Relaxed surfaces of SiCu3 (Pmmn)

Miller indices refer to the conventional cell with roughly a = 5.1 Å, b = 4.1 Å, c = 4.4 Å. A slab's termination, or an adsorbate's site, needn't be the most stable one. Unless it was free, the lattice is the bulk crystal's, which may come from another functional.

A (001) slab (12 Cu and 4 Si atoms), relaxed in r2SCAN:
16
Lattice="4.0833 0 0 0 5.1341 0 0 0 21.6637" pbc="T T F"
Cu 3.063 3.851 7.235
Si 3.063 1.284 7.33
Cu 1.021 0.032 7.814
Cu 1.021 2.535 7.814
Cu 3.063 0.006 9.437
Cu 3.063 2.561 9.437
Si 1.021 3.851 9.939
Cu 1.021 1.284 10.102
Cu 3.063 3.851 11.562
Si 3.063 1.284 11.725
Cu 1.021 2.573 12.227
Cu 1.021 5.129 12.227
Cu 3.063 2.599 13.85
Cu 3.063 5.102 13.85
Si 1.021 3.851 14.334
Cu 1.021 1.284 14.429

A (001) slab with H added as an adsorbate (24 Cu, 1 H and 8 Si atoms), relaxed in r2SCAN with the first 16 atoms held:
33
Lattice="4.0833 5.1341 0 -4.0833 5.1341 0 0 0 21.6637" pbc="T T F"
Cu -1.021 3.851 5.985
Cu 3.063 3.851 5.985
Si -1.021 1.284 6.08
Si -1.021 6.418 6.08
Cu 1.021 2.535 6.564
Cu -3.063 5.166 6.564
Cu 1.021 5.166 6.564
Cu 1.021 7.669 6.564
Cu -1.021 2.561 8.187
Cu -1.021 5.14 8.187
Cu 3.063 5.14 8.187
Cu -1.021 7.696 8.187
Si -3.063 3.851 8.689
Si 1.021 3.851 8.689
Cu 1.021 1.284 8.852
Cu 1.021 6.418 8.852
Cu 3.059 3.849 10.339
Cu -1.024 3.852 10.339
Si 3.059 6.418 10.415
Si -1.028 6.418 10.461
Cu 1.008 2.562 10.973
Cu -3.075 5.139 10.973
Cu 1.024 5.141 10.972
Cu 1.024 7.694 10.972
Cu -1.036 2.616 12.645
Cu -1.05 5.112 12.627
Cu 3.047 5.085 12.645
Cu -1.05 7.723 12.627
Si 1.006 3.866 13.045
Si 1.006 8.969 13.045
Cu 0.977 1.284 13.214
Cu 1 6.418 13.178
H -0.776 1.284 13.666

A (001) slab with H added as an adsorbate (24 Cu, 1 H and 8 Si atoms), relaxed in r2SCAN with the first 16 atoms held:
33
Lattice="4.0833 5.1341 0 -4.0833 5.1341 0 0 0 21.6637" pbc="T T F"
Cu -1.021 3.851 5.985
Cu 3.063 3.851 5.985
Si -1.021 1.284 6.08
Si -1.021 6.418 6.08
Cu 1.021 2.535 6.564
Cu -3.063 5.166 6.564
Cu 1.021 5.166 6.564
Cu 1.021 7.669 6.564
Cu -1.021 2.561 8.187
Cu -1.021 5.14 8.187
Cu 3.063 5.14 8.187
Cu -1.021 7.696 8.187
Si -3.063 3.851 8.689
Si 1.021 3.851 8.689
Cu 1.021 1.284 8.852
Cu 1.021 6.418 8.852
Cu -1.021 3.855 10.337
Cu -1.021 8.98 10.337
Si -1.021 1.284 10.411
Si -1.021 6.418 10.457
Cu 1.013 2.561 10.973
Cu -3.07 5.141 10.973
Cu 1.028 5.141 10.973
Cu 1.028 7.695 10.973
Cu -1.021 2.631 12.629
Cu -1.021 5.124 12.631
Cu 3.063 5.07 12.629
Cu -1.021 7.711 12.631
Si -3.063 3.851 13.046
Si 1.021 3.851 13.046
Cu 0.984 1.284 13.201
Cu 1.058 6.418 13.201
H -1.021 1.284 13.643

A (001) slab with H added as an adsorbate (24 Cu, 1 H and 8 Si atoms), relaxed in r2SCAN with the first 16 atoms held:
33
Lattice="4.0833 5.1341 0 -4.0833 5.1341 0 0 0 21.6637" pbc="T T F"
Cu -1.021 3.851 5.985
Cu 3.063 3.851 5.985
Si -1.021 1.284 6.08
Si -1.021 6.418 6.08
Cu 1.021 2.535 6.564
Cu -3.063 5.166 6.564
Cu 1.021 5.166 6.564
Cu 1.021 7.669 6.564
Cu -1.021 2.561 8.187
Cu -1.021 5.14 8.187
Cu 3.063 5.14 8.187
Cu -1.021 7.696 8.187
Si -3.063 3.851 8.689
Si 1.021 3.851 8.689
Cu 1.021 1.284 8.852
Cu 1.021 6.418 8.852
Cu -1.007 3.851 10.28
Cu 3.048 3.851 10.28
Si -1.021 1.284 10.479
Si -1.021 6.418 10.479
Cu 1.021 2.578 11.039
Cu -3.063 5.119 10.964
Cu 1.021 5.123 11.039
Cu 1.021 7.716 10.964
Cu -1.009 2.618 12.584
Cu -1.009 5.083 12.584
Cu 3.051 5.083 12.584
Cu -1.033 7.752 12.584
Si -3.063 3.851 13.079
Cu -3.063 6.385 13.15
Cu 1.021 6.45 13.15
Si 1.021 3.851 13.356
H 1.021 3.851 14.856

A (010) slab with H added as an adsorbate (36 Cu, 1 H and 12 Si atoms), relaxed in r2SCAN with the first 24 atoms held:
49
Lattice="4.4403 5.1341 0 -4.4403 5.1341 0 0 0 24.3483" pbc="T T F"
Cu -0.746 2.536 5.802
Cu -2.944 3.851 5.8
Cu 1.496 3.851 5.8
Cu -0.746 5.165 5.802
Cu 3.694 5.165 5.802
Si -2.98 6.418 5.764
Si 1.46 6.418 5.764
Cu -0.746 7.67 5.802
Si -1.412 3.851 7.788
Si 3.028 3.851 7.788
Cu 0.735 2.551 7.864
Cu -3.706 5.15 7.864
Cu 0.735 5.15 7.864
Cu -1.559 6.418 7.895
Cu 2.881 6.418 7.895
Cu 0.735 7.685 7.864
Cu -0.736 2.574 9.896
Cu -2.902 3.851 9.888
Cu 1.538 3.851 9.888
Cu -0.736 5.127 9.896
Cu 3.704 5.127 9.896
Si -3.021 6.418 9.93
Si 1.42 6.418 9.93
Cu -0.736 7.708 9.896
Cu 0.737 2.57 11.936
Si -1.431 3.849 11.933
Si 3.01 3.852 11.933
Cu -3.703 5.131 11.936
Cu -1.534 6.418 11.946
Cu 0.731 5.141 11.968
Cu 2.905 6.418 11.967
Cu 0.731 7.694 11.968
Cu -0.71 2.59 13.989
Cu 1.551 3.847 13.991
Cu -2.889 3.854 13.991
Cu -0.762 5.14 14.014
Cu 3.73 5.111 13.989
Si -3.028 6.418 13.957
Cu -0.762 7.695 14.014
Si 1.418 6.418 14.054
Cu 2.917 6.418 16.026
Cu 0.751 2.576 16.097
Si -1.429 3.8 16.074
Si 3.011 3.901 16.074
Cu -3.689 5.125 16.097
Cu 0.731 5.096 16.057
Cu -1.51 6.418 16.121
Cu 0.731 7.739 16.057
H -3.035 6.418 17.001

A (010) slab with H added as an adsorbate (36 Cu, 1 H and 12 Si atoms), relaxed in r2SCAN with the first 24 atoms held:
49
Lattice="4.4403 5.1341 0 -4.4403 5.1341 0 0 0 24.3483" pbc="T T F"
Cu -0.746 2.536 5.802
Cu -2.944 3.851 5.8
Cu 1.496 3.851 5.8
Cu -0.746 5.165 5.802
Cu 3.694 5.165 5.802
Si -2.98 6.418 5.764
Si 1.46 6.418 5.764
Cu -0.746 7.67 5.802
Si -1.412 3.851 7.788
Si 3.028 3.851 7.788
Cu 0.735 2.551 7.864
Cu -3.706 5.15 7.864
Cu 0.735 5.15 7.864
Cu -1.559 6.418 7.895
Cu 2.881 6.418 7.895
Cu 0.735 7.685 7.864
Cu -0.736 2.574 9.896
Cu -2.902 3.851 9.888
Cu 1.538 3.851 9.888
Cu -0.736 5.127 9.896
Cu 3.704 5.127 9.896
Si -3.021 6.418 9.93
Si 1.42 6.418 9.93
Cu -0.736 7.708 9.896
Cu 0.726 2.565 11.944
Si 3.013 3.848 11.928
Si -1.427 3.853 11.928
Cu -3.714 5.136 11.944
Cu 0.745 5.14 11.958
Cu -1.546 6.418 11.959
Cu 2.905 6.418 11.961
Cu 0.745 7.695 11.958
Cu -0.759 2.585 14.003
Cu 1.541 3.801 13.977
Cu -2.899 3.9 13.977
Cu -0.716 5.123 13.975
Cu 3.681 5.116 14.003
Si -3.046 6.418 14.019
Cu -0.716 7.712 13.975
Si 1.455 6.418 14.085
Cu 0.76 5.102 16.047
Cu -1.485 6.418 16.018
Cu 0.76 7.733 16.047
Cu 0.738 2.593 16.126
Si 2.967 3.81 16.069
Si -1.473 3.891 16.069
Cu -3.702 5.108 16.126
Cu 2.97 6.418 16.135
H 0.085 1.284 16.994
